Relaxed structures from a DFT study of interstitial Hf inside the layer in free-standing monolayer 1T-HfSe2

They can include metastable forms and reference structures, such as a clean host or a free molecule. Learned potentials proposed many of the starting structures, and made any amorphous part.

A slab (Hf37Se72, charge +2), relaxed in r2SCAN+rVV10:
109
Lattice="22.5286 0 0 -11.2643 19.5103 0 0 0 19" pbc="T T F"
Se 20.312 1.453 7.525
Se 11.416 16.863 7.529
Se 7.597 17.391 7.719
Se 16.768 1.207 7.803
Se 9.43 13.918 7.807
Se 1.893 14.1 7.802
Se 5.678 14.056 7.791
Se 3.748 17.398 7.79
Se 13.096 1.137 7.931
Se 18.72 4.437 7.949
Se -1.884 7.597 7.909
Se 1.899 7.562 7.945
Se -3.774 10.83 7.89
Se 0.012 10.834 7.854
Se 3.788 10.806 7.871
Se 7.534 10.774 7.933
Se -5.629 14.081 7.915
Se -1.877 14.105 7.857
Se -3.767 17.373 7.95
Se -0.013 17.387 7.872
Se 9.35 1.119 8.009
Se 11.209 4.337 8.046
Se 14.96 4.372 7.972
Se 5.645 7.539 8.008
Se 9.36 7.54 8.047
Se 13.096 7.563 8.017
Se 16.836 7.598 7.951
Se 11.266 10.772 7.977
Se 14.997 10.784 7.955
Se 13.202 13.993 7.956
Se 0.061 4.304 8.059
Se 3.718 4.269 8.148
Se 7.443 4.297 8.121
Se -7.506 17.41 8.064
Se 5.555 1.084 8.151
Hf 10.692 19.179 8.194
Se 1.66 0.959 8.479
Hf 18.63 0.113 9.204
Hf 9.412 16.077 9.207
Hf 5.653 16.272 9.255
Hf 14.975 0.013 9.424
Hf -1.873 9.796 9.427
Hf 1.892 9.793 9.431
Hf -3.717 12.99 9.431
Hf 0.024 13.02 9.377
Hf 3.768 13.023 9.355
Hf 7.498 12.963 9.427
Hf -1.837 16.252 9.434
Hf 1.898 16.262 9.355
Hf 11.265 0.001 9.499
Hf 16.819 3.324 9.503
Hf -1.962 3.4 9.499
Hf -3.801 6.586 9.496
Hf -0.021 6.607 9.491
Hf -5.631 9.756 9.499
Hf 5.633 9.755 9.498
Hf -7.461 12.925 9.504
Hf 11.288 12.903 9.51
Hf -9.301 16.112 9.506
Hf -5.554 16.188 9.498
Hf 9.368 3.25 9.642
Hf 13.102 3.26 9.563
Hf 3.767 6.547 9.571
Hf 7.498 6.488 9.641
Hf 11.242 6.491 9.62
Hf 14.984 6.521 9.567
Hf 9.374 9.717 9.566
Hf 13.14 9.714 9.571
Hf -3.71 19.499 9.574
Hf 5.612 3.24 9.743
Hf 1.854 3.431 9.791
Hf -7.365 19.401 9.795
Se 9.602 18.553 10.519
Hf 0.568 0.331 10.802
Se 7.548 15.242 10.849
Se 5.71 18.428 10.847
Se 18.77 2.102 10.938
Se 1.906 11.971 10.949
Se 3.823 15.214 10.875
Se 11.204 15.206 10.943
Se 15.032 2.138 11.049
Se -1.937 5.519 11.046
Se -3.73 8.728 11.044
Se 0 8.74 11.022
Se -5.569 11.914 11.047
Se -1.829 11.949 10.98
Se 5.62 11.973 10.989
Se -3.694 15.14 11.026
Se 0.057 15.175 10.951
Se 1.915 18.392 10.988
Se 11.279 2.124 11.125
Se 13.143 5.407 11.141
Se 16.895 5.431 11.085
Se 3.732 8.737 11.064
Se 7.477 8.705 11.126
Se 11.254 8.676 11.143
Se 15.04 8.682 11.109
Se 9.366 11.948 11.054
Se 13.151 11.914 11.091
Se -7.453 15.074 11.054
Se -1.83 18.375 11.067
Se 7.519 2.114 11.207
Se 9.373 5.412 11.194
Se 5.589 5.456 11.206
Se 1.837 5.592 11.192
Se -5.503 18.307 11.197
Se 3.672 2.122 11.28
Se -0.148 2.648 11.472
Se -9.049 18.062 11.475

A slab (Hf37Se72, charge +2, net moment 2 μB), relaxed in r2SCAN+rVV10:
109
Lattice="22.5286 0 0 -11.2643 19.5103 0 0 0 19" pbc="T T F"
Se 20.3 1.424 7.511
Se 11.382 16.861 7.506
Se 16.753 1.197 7.805
Se 9.412 13.908 7.804
Se 1.884 14.095 7.812
Se 5.67 14.054 7.803
Se 3.742 17.393 7.803
Se 7.601 17.395 7.752
Se 13.097 1.137 7.933
Se -1.879 7.586 7.912
Se -3.772 10.829 7.894
Se 0.002 10.828 7.865
Se 3.785 10.805 7.878
Se 7.533 10.772 7.933
Se -5.633 14.09 7.911
Se -1.885 14.098 7.864
Se -0.013 17.385 7.877
Se 9.36 1.123 8.002
Se 11.217 4.339 8.041
Se 14.967 4.367 7.97
Se 18.744 4.404 7.965
Se 5.652 7.543 8.003
Se 9.366 7.543 8.041
Se 1.895 7.56 7.951
Se 13.105 7.566 8.009
Se 16.852 7.592 7.958
Se 11.265 10.777 7.97
Se 15.001 10.798 7.958
Se 13.185 14.031 7.964
Se -3.768 17.371 7.95
Se 5.572 1.088 8.136
Se 0.074 4.297 8.052
Se 3.728 4.28 8.137
Se 7.449 4.3 8.111
Se -7.505 17.426 8.051
Hf 10.69 19.173 8.251
Se 1.702 0.982 8.451
Hf 18.587 0.116 9.223
Hf 9.392 16.036 9.223
Hf 5.632 16.258 9.263
Hf 14.957 0.017 9.438
Hf -1.89 9.783 9.447
Hf 1.878 9.787 9.432
Hf 7.493 12.943 9.438
Hf -3.737 12.982 9.446
Hf 0.01 13.013 9.387
Hf 3.755 13.015 9.364
Hf -1.85 16.243 9.43
Hf 1.884 16.254 9.364
Hf 11.266 0 9.499
Hf -1.89 3.275 9.501
Hf 16.842 3.335 9.495
Hf -3.774 6.539 9.501
Hf -0.043 6.594 9.507
Hf -5.632 9.757 9.5
Hf 5.633 9.755 9.5
Hf 11.31 12.918 9.494
Hf -7.491 12.976 9.5
Hf -9.377 16.243 9.5
Hf -5.577 16.176 9.506
Hf 9.382 3.257 9.636
Hf 13.116 3.268 9.569
Hf 7.512 6.496 9.636
Hf 11.256 6.498 9.612
Hf 15.002 6.529 9.554
Hf 3.773 6.567 9.563
Hf 9.389 9.724 9.569
Hf 13.156 9.728 9.553
Hf -3.689 19.493 9.562
Hf 5.635 3.253 9.737
Hf 1.873 3.473 9.778
Hf -7.318 19.396 9.777
Se 9.566 18.528 10.549
Hf 0.582 0.331 10.748
Se 3.817 15.21 10.889
Se 7.538 15.229 10.864
Se 11.191 15.214 10.95
Se 5.695 18.423 10.864
Se 15.035 2.139 11.05
Se 18.772 2.085 10.95
Se -1.92 5.481 11.037
Se -3.735 8.713 11.043
Se 0 8.734 11.031
Se -5.587 11.92 11.042
Se -1.839 11.946 10.991
Se 9.371 11.95 11.049
Se 1.9 11.967 10.958
Se 5.614 11.967 10.998
Se -7.478 15.108 11.036
Se -3.7 15.144 11.03
Se 0.05 15.172 10.958
Se 1.907 18.388 10.997
Se 11.28 2.125 11.122
Se 13.151 5.413 11.136
Se 16.899 5.421 11.09
Se 3.733 8.738 11.067
Se 7.481 8.705 11.122
Se 11.264 8.682 11.135
Se 15.037 8.682 11.107
Se 13.144 11.925 11.089
Se -1.83 18.374 11.067
Se 3.666 2.115 11.249
Se 7.525 2.118 11.197
Se 9.382 5.416 11.187
Se 5.597 5.456 11.197
Se 1.853 5.601 11.196
Se -5.485 18.314 11.195
Se -0.117 2.643 11.49
Se -9.027 18.085 11.494

A slab (Hf37Se72), relaxed in r2SCAN+rVV10:
109
Lattice="22.5286 0 0 -11.2643 19.5103 0 0 0 19" pbc="T T F"
Se 20.275 1.377 7.474
Se 11.329 16.861 7.475
Se 7.493 17.33 7.7
Se 16.749 1.168 7.769
Se 9.385 13.92 7.776
Se 5.63 14.037 7.821
Se 3.708 17.365 7.818
Se 13.093 1.116 7.91
Se 14.986 4.362 7.922
Se 18.797 4.374 7.946
Se -1.851 7.578 7.939
Se 16.882 7.594 7.944
Se -3.759 10.838 7.923
Se -0.002 10.827 7.913
Se 3.759 10.806 7.907
Se 7.514 10.781 7.917
Se 11.269 10.8 7.928
Se 15.015 10.826 7.947
Se -5.628 14.119 7.943
Se -1.889 14.095 7.914
Se 1.866 14.084 7.865
Se -0.027 17.362 7.905
Se 9.36 1.106 7.984
Se 11.233 4.339 7.986
Se 1.884 7.56 7.979
Se 5.638 7.555 7.986
Se 9.373 7.561 7.989
Se 13.123 7.579 7.96
Se 13.186 14.091 7.953
Se -3.777 17.361 7.981
Se 5.587 1.093 8.131
Se 0.102 4.286 8.055
Se 3.741 4.292 8.13
Se 7.468 4.313 8.062
Se -7.502 17.454 8.059
Hf 10.799 19.235 8.209
Se 1.782 1.029 8.47
Hf 18.635 0.069 9.174
Hf 9.379 16.103 9.181
Hf 5.632 16.259 9.29
Hf 14.978 0.007 9.419
Hf 16.884 3.295 9.431
Hf -0.005 13.004 9.448
Hf 3.749 13.011 9.414
Hf 7.495 12.97 9.426
Hf 11.296 12.975 9.438
Hf 1.878 16.251 9.411
Hf 11.261 -0.001 9.493
Hf -1.81 3.138 9.497
Hf 13.133 3.26 9.513
Hf -3.744 6.482 9.49
Hf 11.268 6.507 9.545
Hf 15.024 6.52 9.5
Hf 9.39 9.745 9.519
Hf -5.631 9.756 9.496
Hf -1.893 9.758 9.488
Hf 1.875 9.768 9.476
Hf 5.631 9.753 9.497
Hf 13.158 9.753 9.504
Hf -7.523 13.028 9.496
Hf -3.76 12.992 9.489
Hf -1.869 16.25 9.477
Hf -9.453 16.377 9.503
Hf 9.385 3.258 9.578
Hf -0.031 6.538 9.552
Hf 3.764 6.54 9.566
Hf 7.514 6.499 9.58
Hf -5.618 16.214 9.557
Hf -3.719 19.501 9.566
Hf 5.629 3.25 9.701
Hf 1.88 3.408 9.795
Hf -7.373 19.433 9.796
Se 9.519 18.505 10.483
Hf 0.501 0.286 10.751
Se 18.763 2.048 10.924
Se 3.795 15.199 10.929
Se 7.53 15.223 10.856
Se 11.155 15.228 10.932
Se 5.685 18.422 10.852
Se 15.043 2.148 11.005
Se -1.922 5.421 11.035
Se 16.894 5.392 11.045
Se -3.751 8.683 11.044
Se -5.618 11.919 11.046
Se -1.859 11.933 11.031
Se 1.891 11.951 11.006
Se 5.628 11.958 11.006
Se 9.382 11.954 11.013
Se -7.531 15.137 11.041
Se 0.032 15.173 11.006
Se 1.907 18.408 11.002
Se 11.292 2.148 11.083
Se 9.399 5.426 11.127
Se 13.155 5.415 11.075
Se -0.007 8.711 11.066
Se 3.752 8.73 11.078
Se 7.505 8.704 11.087
Se 11.268 8.683 11.079
Se 15.023 8.672 11.068
Se 13.116 11.935 11.051
Se -3.722 15.149 11.068
Se -1.825 18.395 11.077
Se 7.556 2.144 11.169
Se 5.634 5.472 11.169
Se 1.88 5.589 11.21
Se -5.483 18.346 11.212
Se 3.765 2.175 11.281
Se -0.061 2.644 11.519
Se -9.001 18.136 11.526

A slab (Hf37Se72, net moment 2 μB), relaxed in r2SCAN+rVV10:
109
Lattice="22.5286 0 0 -11.2643 19.5103 0 0 0 19" pbc="T T F"
Se 20.288 1.408 7.493
Se 11.365 16.853 7.503
Se 7.539 17.354 7.726
Se 16.758 1.178 7.794
Se 9.401 13.921 7.813
Se 5.651 14.047 7.825
Se 3.728 17.375 7.818
Se 13.098 1.122 7.917
Se 14.978 4.366 7.942
Se 18.758 4.401 7.939
Se -1.865 7.59 7.919
Se 16.863 7.598 7.941
Se -3.763 10.838 7.911
Se 0.005 10.834 7.89
Se 3.775 10.813 7.903
Se 7.523 10.784 7.932
Se -5.629 14.101 7.935
Se -1.882 14.098 7.894
Se 1.881 14.091 7.855
Se -0.015 17.37 7.9
Se 9.362 1.111 7.992
Se 0.089 4.294 8.049
Se 11.226 4.34 8.002
Se 1.894 7.566 7.956
Se 5.645 7.555 7.995
Se 9.37 7.558 8.009
Se 13.113 7.577 7.984
Se 11.268 10.793 7.961
Se 15.007 10.812 7.952
Se 13.189 14.045 7.962
Se -3.769 17.364 7.964
Se 5.573 1.088 8.127
Se 3.731 4.281 8.122
Se 7.461 4.309 8.079
Se -7.501 17.436 8.064
Hf 10.738 19.199 8.223
Se 1.719 0.989 8.478
Hf 18.624 0.082 9.202
Hf 9.383 16.087 9.217
Hf 5.635 16.261 9.296
Hf 14.974 0.012 9.431
Hf 0.008 13.011 9.428
Hf 3.756 13.015 9.407
Hf 7.497 12.963 9.448
Hf 1.884 16.256 9.403
Hf 11.265 0.001 9.498
Hf -1.875 3.25 9.488
Hf 13.121 3.263 9.533
Hf 16.857 3.312 9.464
Hf -3.765 6.523 9.487
Hf 15.008 6.523 9.524
Hf -0.03 6.568 9.514
Hf 9.386 9.733 9.549
Hf 13.153 9.737 9.535
Hf -5.632 9.757 9.498
Hf -1.887 9.775 9.465
Hf 1.88 9.779 9.46
Hf 5.633 9.755 9.507
Hf 11.297 12.944 9.488
Hf -7.499 12.991 9.508
Hf -3.743 12.989 9.473
Hf -5.592 16.2 9.531
Hf -1.856 16.249 9.464
Hf -9.391 16.267 9.507
Hf 9.381 3.256 9.598
Hf 3.769 6.548 9.561
Hf 7.51 6.497 9.602
Hf 11.258 6.5 9.575
Hf -3.708 19.5 9.565
Hf 5.631 3.251 9.707
Hf 1.882 3.423 9.785
Hf -7.357 19.428 9.793
Se 9.549 18.523 10.516
Hf 0.533 0.305 10.768
Se 18.767 2.076 10.93
Se 3.804 15.205 10.926
Se 7.535 15.232 10.882
Se 5.694 18.426 10.872
Se 15.036 2.147 11.032
Se -1.926 5.466 11.035
Se -3.744 8.699 11.045
Se -0.006 8.717 11.043
Se -1.85 11.936 11.016
Se 1.894 11.954 10.998
Se 5.62 11.958 11.016
Se 0.038 15.173 10.998
Se 11.179 15.218 10.95
Se 1.905 18.403 11.006
Se 11.283 2.14 11.098
Se 13.151 5.413 11.105
Se 16.894 5.41 11.06
Se 3.741 8.726 11.079
Se 7.492 8.697 11.108
Se 11.264 8.677 11.115
Se 15.03 8.673 11.087
Se -5.598 11.914 11.055
Se 9.375 11.946 11.052
Se 13.133 11.922 11.08
Se -7.492 15.112 11.056
Se -3.713 15.146 11.053
Se -1.831 18.39 11.079
Se 7.539 2.134 11.182
Se 9.388 5.418 11.15
Se 5.614 5.462 11.183
Se 1.861 5.587 11.192
Se -5.491 18.333 11.202
Se 3.726 2.154 11.274
Se -0.102 2.649 11.489
Se -9.015 18.102 11.507

A slab (Hf37Se72, net moment 4 μB), relaxed in r2SCAN+rVV10:
109
Lattice="22.5286 0 0 -11.2643 19.5103 0 0 0 19" pbc="T T F"
Se 20.296 1.42 7.513
Se 11.376 16.867 7.509
Se 16.753 1.192 7.811
Se 9.409 13.912 7.806
Se 1.889 14.098 7.823
Se 5.666 14.062 7.817
Se 3.746 17.388 7.818
Se 7.592 17.391 7.767
Se 13.1 1.131 7.928
Se -1.877 7.593 7.907
Se -3.768 10.831 7.896
Se 0.007 10.835 7.871
Se 3.783 10.815 7.889
Se 7.529 10.779 7.926
Se -5.627 14.087 7.904
Se -1.877 14.099 7.87
Se -3.758 17.367 7.947
Se -0.006 17.38 7.888
Se 9.367 1.12 7.987
Se 11.221 4.336 8.025
Se 14.969 4.368 7.968
Se 18.743 4.405 7.961
Se 9.366 7.549 8.023
Se 1.896 7.572 7.95
Se 5.653 7.552 7.987
Se 13.107 7.566 7.991
Se 16.855 7.593 7.952
Se 11.267 10.778 7.964
Se 15.004 10.799 7.95
Se 13.187 14.028 7.955
Se -7.501 17.417 8.046
Se 5.575 1.086 8.113
Se 0.069 4.306 8.05
Se 3.727 4.287 8.115
Se 7.454 4.303 8.094
Hf 10.672 19.168 8.274
Se 1.703 0.985 8.429
Hf 18.576 0.113 9.239
Hf 9.385 16.03 9.236
Hf 5.629 16.257 9.296
Hf 14.949 0.015 9.447
Hf 1.881 9.79 9.441
Hf 7.488 12.939 9.445
Hf 0.017 13.017 9.404
Hf 3.756 13.016 9.386
Hf -1.845 16.244 9.439
Hf 1.886 16.255 9.387
Hf 11.266 0.001 9.503
Hf -1.89 3.278 9.502
Hf 16.839 3.337 9.498
Hf -3.774 6.539 9.499
Hf 14.995 6.529 9.547
Hf -0.043 6.599 9.505
Hf 13.152 9.722 9.545
Hf -5.631 9.756 9.498
Hf -1.886 9.79 9.452
Hf 5.634 9.757 9.502
Hf 11.309 12.914 9.493
Hf -7.488 12.972 9.496
Hf -3.729 12.983 9.451
Hf -9.371 16.232 9.496
Hf -5.571 16.175 9.501
Hf 9.381 3.257 9.62
Hf 13.113 3.267 9.563
Hf 7.511 6.496 9.619
Hf 11.251 6.495 9.598
Hf 3.78 6.575 9.559
Hf 9.386 9.722 9.561
Hf -3.682 19.496 9.557
Hf 5.638 3.255 9.71
Hf 1.882 3.484 9.765
Hf -7.308 19.398 9.761
Se 9.568 18.53 10.57
Hf 0.6 0.348 10.727
Se 3.813 15.208 10.912
Se 7.542 15.227 10.889
Se 11.199 15.206 10.949
Se 5.694 18.428 10.891
Se 18.768 2.095 10.953
Se -1.921 5.484 11.042
Se -3.738 8.712 11.045
Se -0.003 8.733 11.035
Se -5.589 11.917 11.044
Se -1.842 11.944 11.009
Se 1.9 11.963 10.98
Se 5.615 11.961 11.018
Se -7.476 15.105 11.038
Se -3.703 15.142 11.032
Se 0.044 15.175 10.98
Se 1.901 18.392 11.019
Se 11.275 2.133 11.117
Se 15.027 2.146 11.055
Se 13.146 5.414 11.131
Se 16.895 5.425 11.093
Se 3.737 8.734 11.077
Se 7.485 8.698 11.115
Se 11.261 8.678 11.129
Se 15.036 8.681 11.1
Se 9.373 11.941 11.052
Se 13.145 11.919 11.09
Se -1.833 18.38 11.076
Se 3.671 2.119 11.236
Se 7.52 2.123 11.187
Se 9.379 5.415 11.181
Se 5.6 5.451 11.188
Se 1.857 5.602 11.194
Se -5.486 18.317 11.191
Se -0.11 2.648 11.491
Se -9.028 18.09 11.486

A slab (Hf37Se72, charge +1, net moment 1 μB), relaxed in r2SCAN+rVV10:
109
Lattice="22.5286 0 0 -11.2643 19.5103 0 0 0 19" pbc="T T F"
Se 20.289 1.415 7.494
Se 11.369 16.86 7.493
Se 7.539 17.359 7.705
Se 16.756 1.184 7.787
Se 9.404 13.919 7.79
Se 5.651 14.043 7.805
Se 1.876 14.09 7.836
Se 3.723 17.381 7.804
Se 13.094 1.127 7.923
Se 14.976 4.365 7.95
Se -1.865 7.584 7.929
Se -3.765 10.834 7.909
Se 0.003 10.828 7.89
Se 3.773 10.804 7.892
Se 7.523 10.776 7.925
Se -5.63 14.103 7.929
Se -1.886 14.098 7.89
Se -0.021 17.375 7.891
Se 9.356 1.114 8.001
Se 11.223 4.338 8.019
Se 18.762 4.399 7.956
Se 5.642 7.546 8.002
Se 1.892 7.558 7.969
Se 9.368 7.551 8.021
Se 13.112 7.571 7.989
Se 16.864 7.594 7.953
Se 11.267 10.788 7.952
Se 15.008 10.809 7.954
Se 13.19 14.049 7.957
Se -3.773 17.37 7.969
Se 0.092 4.291 8.064
Se 3.732 4.278 8.15
Se 7.456 4.305 8.098
Se -7.502 17.444 8.065
Se 5.571 1.093 8.15
Hf 10.744 19.207 8.217
Se 1.719 0.991 8.496
Hf 18.628 0.086 9.19
Hf 9.389 16.089 9.192
Hf 5.638 16.262 9.266
Hf 14.976 0.011 9.423
Hf 0.007 13.011 9.415
Hf 3.757 13.016 9.386
Hf 7.498 12.964 9.426
Hf 1.886 16.255 9.385
Hf 11.265 0.001 9.499
Hf -1.872 3.244 9.499
Hf 13.12 3.262 9.542
Hf 16.856 3.312 9.468
Hf -3.764 6.522 9.499
Hf 15.01 6.523 9.533
Hf -0.03 6.569 9.53
Hf 9.385 9.732 9.545
Hf 13.154 9.738 9.534
Hf -5.632 9.756 9.5
Hf -1.888 9.774 9.466
Hf 1.881 9.779 9.457
Hf 5.633 9.755 9.501
Hf 11.296 12.943 9.47
Hf -7.5 12.991 9.5
Hf -3.744 12.988 9.467
Hf -5.591 16.199 9.531
Hf -1.855 16.25 9.456
Hf -9.393 16.27 9.499
Hf 9.38 3.256 9.614
Hf 3.768 6.547 9.575
Hf 7.509 6.495 9.615
Hf 11.259 6.501 9.585
Hf -3.71 19.5 9.575
Hf 5.628 3.249 9.734
Hf 1.876 3.422 9.807
Hf -7.361 19.424 9.808
Se 9.548 18.52 10.503
Hf 0.527 0.3 10.784
Se 5.695 18.419 10.849
Se 18.768 2.067 10.933
Se 3.809 15.207 10.902
Se 7.534 15.234 10.85
Se 11.174 15.221 10.935
Se 15.039 2.141 11.029
Se -1.926 5.462 11.042
Se -3.742 8.703 11.046
Se -0.002 8.724 11.049
Se -5.598 11.918 11.047
Se -1.846 11.941 11.011
Se 1.897 11.96 10.98
Se 5.623 11.966 10.999
Se 9.374 11.954 11.032
Se -7.496 15.113 11.043
Se -3.71 15.147 11.049
Se 0.043 15.174 10.98
Se 1.911 18.398 10.997
Se 11.287 2.136 11.107
Se 13.152 5.413 11.109
Se 16.895 5.408 11.069
Se 3.742 8.734 11.076
Se 7.493 8.707 11.11
Se 11.264 8.683 11.111
Se 15.031 8.678 11.09
Se 13.131 11.928 11.071
Se -1.828 18.384 11.075
Se 7.543 2.129 11.195
Se 9.39 5.421 11.164
Se 5.615 5.467 11.196
Se 1.861 5.591 11.211
Se -5.489 18.327 11.211
Se 3.726 2.151 11.294
Se -0.104 2.648 11.504
Se -9.019 18.095 11.507

A slab (Hf37Se72, charge +1, net moment 3 μB), relaxed in r2SCAN+rVV10:
109
Lattice="22.5286 0 0 -11.2643 19.5103 0 0 0 19" pbc="T T F"
Se 20.292 1.417 7.509
Se 11.377 16.861 7.517
Se 16.752 1.19 7.817
Se 9.409 13.911 7.826
Se 1.889 14.097 7.842
Se 5.668 14.059 7.829
Se 3.745 17.386 7.826
Se 7.594 17.389 7.775
Se 13.103 1.129 7.932
Se -1.88 7.594 7.908
Se 1.894 7.572 7.941
Se -3.769 10.833 7.901
Se 0.004 10.836 7.874
Se 3.785 10.818 7.894
Se 7.531 10.784 7.938
Se -5.63 14.086 7.918
Se -1.88 14.097 7.876
Se -3.762 17.363 7.947
Se -0.005 17.378 7.894
Se 9.368 1.118 7.993
Se 0.07 4.301 8.041
Se 11.222 4.339 8.023
Se 14.971 4.367 7.967
Se 18.741 4.404 7.956
Se 5.654 7.555 7.993
Se 9.369 7.552 8.026
Se 13.108 7.571 8.002
Se 16.853 7.595 7.951
Se 11.267 10.784 7.976
Se 15.002 10.801 7.957
Se 13.184 14.027 7.968
Se 5.572 1.082 8.111
Se 3.725 4.284 8.108
Se 7.454 4.304 8.087
Se -7.505 17.417 8.051
Hf 10.681 19.172 8.262
Se 1.701 0.981 8.434
Hf 18.582 0.11 9.237
Hf 9.386 16.037 9.244
Hf 5.628 16.256 9.303
Hf 1.878 9.787 9.442
Hf 0.012 13.014 9.41
Hf 3.754 13.014 9.396
Hf -1.85 16.243 9.445
Hf 1.884 16.255 9.395
Hf 11.265 0 9.503
Hf 14.955 0.016 9.454
Hf -1.889 3.274 9.495
Hf 16.843 3.333 9.497
Hf -3.773 6.536 9.495
Hf 15.001 6.528 9.547
Hf -0.043 6.591 9.495
Hf 3.774 6.569 9.548
Hf -5.631 9.756 9.501
Hf -1.888 9.784 9.453
Hf 5.632 9.756 9.506
Hf 7.491 12.944 9.461
Hf 11.308 12.92 9.51
Hf -7.49 12.974 9.507
Hf -3.735 12.983 9.458
Hf -9.373 16.237 9.506
Hf -5.578 16.177 9.505
Hf 9.384 3.256 9.615
Hf 13.117 3.267 9.56
Hf 7.512 6.499 9.616
Hf 11.254 6.498 9.598
Hf 9.388 9.727 9.568
Hf 13.154 9.727 9.553
Hf -3.688 19.494 9.551
Hf 5.64 3.256 9.706
Hf 1.88 3.475 9.759
Hf -7.315 19.401 9.764
Se 9.569 18.533 10.564
Hf 0.589 0.343 10.736
Se 3.811 15.208 10.923
Se 7.544 15.229 10.9
Se 5.696 18.432 10.895
Se 18.771 2.094 10.951
Se -1.92 5.483 11.035
Se -3.738 8.709 11.046
Se -0.003 8.726 11.031
Se -1.844 11.94 11.004
Se 1.896 11.959 10.985
Se 5.613 11.957 11.018
Se -7.475 15.107 11.047
Se -3.706 15.143 11.038
Se 0.042 15.172 10.986
Se 11.197 15.211 10.962
Se 1.899 18.394 11.015
Se 11.272 2.133 11.114
Se 15.029 2.148 11.058
Se 13.147 5.414 11.129
Se 16.896 5.425 11.085
Se 3.734 8.728 11.072
Se 7.481 8.694 11.117
Se 11.263 8.676 11.133
Se 15.035 8.678 11.103
Se -5.588 11.915 11.052
Se 9.373 11.94 11.067
Se 13.146 11.918 11.095
Se -1.837 18.382 11.074
Se 3.668 2.12 11.23
Se 7.52 2.124 11.181
Se 9.378 5.414 11.167
Se 5.597 5.451 11.18
Se 1.856 5.6 11.18
Se -5.487 18.32 11.187
Se -0.112 2.651 11.484
Se -9.028 18.093 11.491

A slab (Hf37Se72, charge +2), relaxed in HSE06:
109
Lattice="22.623 0 0 -11.3115 19.5921 0 0 0 19" pbc="T T F"
Se 20.383 1.452 7.541
Se 11.448 16.925 7.539
Se 16.842 1.199 7.835
Se 9.459 13.986 7.835
Se 5.698 14.124 7.838
Se 1.906 14.162 7.845
Se 3.769 17.465 7.837
Se 7.624 17.464 7.768
Se 13.164 1.13 7.94
Se -1.897 7.634 7.911
Se 1.9 7.607 7.936
Se 16.911 7.629 7.948
Se 7.56 10.835 7.941
Se 15.062 10.83 7.948
Se -3.785 10.876 7.897
Se 0.012 10.888 7.875
Se 3.801 10.867 7.892
Se -5.649 14.133 7.909
Se -1.876 14.159 7.874
Se -3.774 17.434 7.933
Se 0 17.451 7.89
Se 9.401 1.114 7.983
Se 0.047 4.327 8.04
Se 11.265 4.351 8.018
Se 15.03 4.383 7.97
Se 18.794 4.452 7.954
Se 5.665 7.585 7.985
Se 9.401 7.581 8.019
Se 13.156 7.596 7.998
Se 11.31 10.825 7.97
Se 13.252 14.05 7.953
Se -7.541 17.469 8.036
Se 5.58 1.081 8.106
Se 3.724 4.293 8.108
Se 7.474 4.316 8.075
Hf 10.725 19.254 8.2
Se 1.654 0.956 8.462
Hf 18.711 0.115 9.247
Hf 9.456 16.148 9.248
Hf 5.68 16.341 9.312
Hf -1.882 9.838 9.443
Hf 1.899 9.836 9.445
Hf -3.733 13.044 9.441
Hf 0.025 13.076 9.412
Hf 3.785 13.08 9.403
Hf -1.844 16.32 9.443
Hf 1.908 16.33 9.402
Hf 11.312 0 9.501
Hf 15.038 0.014 9.46
Hf 16.888 3.34 9.515
Hf -1.97 3.413 9.499
Hf -3.818 6.614 9.5
Hf -0.025 6.637 9.484
Hf 3.781 6.577 9.543
Hf -5.656 9.797 9.499
Hf 5.656 9.797 9.503
Hf -7.494 12.98 9.498
Hf 7.531 13.016 9.461
Hf 11.336 12.957 9.515
Hf -9.342 16.181 9.498
Hf -5.577 16.253 9.483
Hf -3.726 19.578 9.541
Hf 9.404 3.262 9.601
Hf 13.155 3.273 9.558
Hf 7.527 6.513 9.602
Hf 11.287 6.517 9.59
Hf 15.045 6.549 9.558
Hf 9.412 9.757 9.558
Hf 13.193 9.756 9.557
Hf 5.633 3.252 9.691
Hf -7.4 19.477 9.75
Hf 1.858 3.447 9.757
Se 9.658 18.637 10.539
Hf 0.587 0.34 10.805
Se 3.837 15.278 10.929
Se 7.587 15.3 10.895
Se 5.732 18.514 10.895
Se 18.853 2.123 10.961
Se -1.941 5.542 11.046
Se 0 8.767 11.031
Se -5.599 11.963 11.05
Se -1.846 11.997 11.003
Se 1.91 12.012 10.985
Se 5.647 12.008 11.02
Se -7.483 15.141 11.044
Se -3.719 15.21 11.029
Se 0.046 15.242 10.984
Se 11.265 15.266 10.961
Se 1.911 18.479 11.019
Se 11.313 2.142 11.112
Se 15.087 2.159 11.066
Se 13.189 5.434 11.126
Se 16.961 5.46 11.089
Se 7.511 8.726 11.113
Se 11.3 8.705 11.127
Se 15.097 8.717 11.102
Se -3.752 8.762 11.051
Se 3.751 8.758 11.063
Se 9.413 11.987 11.067
Se 13.209 11.959 11.088
Se -1.852 18.462 11.061
Se 3.685 2.127 11.233
Se 7.542 2.127 11.165
Se 9.407 5.431 11.158
Se 5.613 5.469 11.166
Se 1.852 5.608 11.168
Se -5.531 18.393 11.164
Se -0.137 2.669 11.461
Se -9.07 18.139 11.458
